Relaxed surfaces of ThRh2As (P21/c)

Miller indices refer to the conventional cell with roughly a = 6.9 Å, b = 5.7 Å, c = 7.8 Å, beta = 95.0°. A slab's termination, or an adsorbate's site, needn't be the most stable one. Unless it was free, the lattice is the bulk crystal's, which may come from another functional.

A (10-1) slab with C added as an adsorbate (8 As, 1 C, 16 Rh and 8 Th atoms), relaxed in r2SCAN+rVV10 with the first 20 atoms held:
33
Lattice="5.6649 0 0 0 9.9875 0 0 0 25.304" pbc="T T F"
As 1.845 5.979 6.45
Rh 0.184 4.335 7.239
Th 1.965 1.488 7.327
Rh 2.487 8.233 7.313
Th 4.658 6.8 7.5
Rh 2.966 4.07 7.562
Rh 4.708 0.016 7.801
As 4.718 2.398 8.211
As 0.891 8.783 9.067
Rh 0.777 1.197 9.749
Th 0.945 4.418 9.827
Rh 2.534 7.014 9.865
Rh 3.317 2.895 10.172
Th 3.733 9.645 10.211
Rh 5.383 6.988 10.322
As 3.775 5.19 10.962
As 1.89 1.687 11.842
Rh 0.282 9.876 12.482
Rh 2.348 3.982 12.632
Th 1.932 7.219 12.593
Th 4.708 2.466 12.98
Rh 3.117 9.844 13.047
Rh 4.83 5.701 13.058
As 4.764 8.083 13.606
As 0.898 4.536 14.519
Rh 2.638 2.807 15.241
Rh 0.632 6.87 15.209
Th 1.041 0.124 15.27
Rh 5.466 2.639 15.569
Th 3.667 5.275 15.569
Rh 3.659 8.518 15.706
C 2.124 7.57 16.023
As 3.863 0.938 16.29

A (10-1) slab (8 As, 16 Rh and 8 Th atoms), relaxed in r2SCAN+rVV10 with the first 20 atoms held:
32
Lattice="5.6649 0 0 0 9.9875 0 0 0 25.304" pbc="T T F"
As 1.845 5.979 6.45
Rh 0.184 4.335 7.239
Th 1.965 1.488 7.327
Rh 2.487 8.233 7.313
Th 4.658 6.8 7.5
Rh 2.966 4.07 7.562
Rh 4.708 0.016 7.801
As 4.718 2.398 8.211
As 0.891 8.783 9.067
Rh 0.777 1.197 9.749
Th 0.945 4.418 9.827
Rh 2.534 7.014 9.865
Rh 3.317 2.895 10.172
Th 3.733 9.645 10.211
Rh 5.383 6.988 10.322
As 3.775 5.19 10.962
As 1.89 1.687 11.842
Rh 0.282 9.876 12.482
Rh 2.348 3.982 12.632
Th 1.932 7.219 12.593
Rh 3.13 9.847 12.941
Th 4.721 2.458 12.98
Rh 4.894 5.676 13.052
As 4.774 8.079 13.734
As 0.948 4.474 14.598
Rh 0.953 6.856 15.004
Rh 2.702 2.803 15.234
Th 1.009 0.068 15.308
Th 3.702 5.394 15.475
Rh 3.172 8.621 15.491
Rh 5.485 2.532 15.563
As 3.82 0.894 16.344

A (10-1) slab (8 As, 16 Rh and 8 Th atoms), relaxed in HSE06+D4 with the first 20 atoms held:
32
Lattice="5.6649 0 0 0 9.9875 0 0 0 25.304" pbc="T T F"
As 1.845 5.979 6.45
Rh 0.184 4.335 7.239
Th 1.965 1.488 7.327
Rh 2.487 8.233 7.313
Th 4.658 6.8 7.5
Rh 2.966 4.07 7.562
Rh 4.708 0.016 7.801
As 4.718 2.398 8.211
As 0.891 8.783 9.067
Rh 0.777 1.197 9.749
Th 0.945 4.418 9.827
Rh 2.534 7.014 9.865
Rh 3.317 2.895 10.172
Th 3.733 9.645 10.211
Rh 5.383 6.988 10.322
As 3.775 5.19 10.962
As 1.89 1.687 11.842
Rh 0.282 9.876 12.482
Rh 2.348 3.982 12.632
Th 1.932 7.219 12.593
Th 4.736 2.464 12.909
Rh 3.127 9.876 12.941
Rh 4.947 5.627 12.98
As 4.764 8.034 13.598
As 0.956 4.443 14.6
Rh 0.861 6.83 14.957
Rh 2.648 2.711 15.122
Th 0.976 9.968 15.212
Th 3.714 5.344 15.375
Rh 3.227 8.477 15.386
Rh 5.426 2.516 15.466
As 3.791 0.787 16.085

A (10-1) slab with C added as an adsorbate (8 As, 1 C, 16 Rh and 8 Th atoms), relaxed in HSE06+D4 with the first 20 atoms held:
33
Lattice="5.6649 0 0 0 9.9875 0 0 0 25.304" pbc="T T F"
As 1.845 5.979 6.45
Rh 0.184 4.335 7.239
Th 1.965 1.488 7.327
Rh 2.487 8.233 7.313
Th 4.658 6.8 7.5
Rh 2.966 4.07 7.562
Rh 4.708 0.016 7.801
As 4.718 2.398 8.211
As 0.891 8.783 9.067
Rh 0.777 1.197 9.749
Th 0.945 4.418 9.827
Rh 2.534 7.014 9.865
Rh 3.317 2.895 10.172
Th 3.733 9.645 10.211
Rh 5.383 6.988 10.322
As 3.775 5.19 10.962
As 1.89 1.687 11.842
Rh 0.282 9.876 12.482
Rh 2.348 3.982 12.632
Th 1.932 7.219 12.593
Th 4.721 2.474 12.883
Rh 4.925 5.643 12.963
Rh 3.126 9.9 13.096
As 4.74 8.034 13.432
As 0.879 4.516 14.523
Rh 2.537 2.757 15.116
Th 0.924 0.03 15.19
Rh 0.526 6.847 15.155
Rh 5.347 2.633 15.45
Th 3.643 5.216 15.446
Rh 3.547 8.339 15.527
As 3.76 0.817 15.856
C 2.013 7.509 15.98
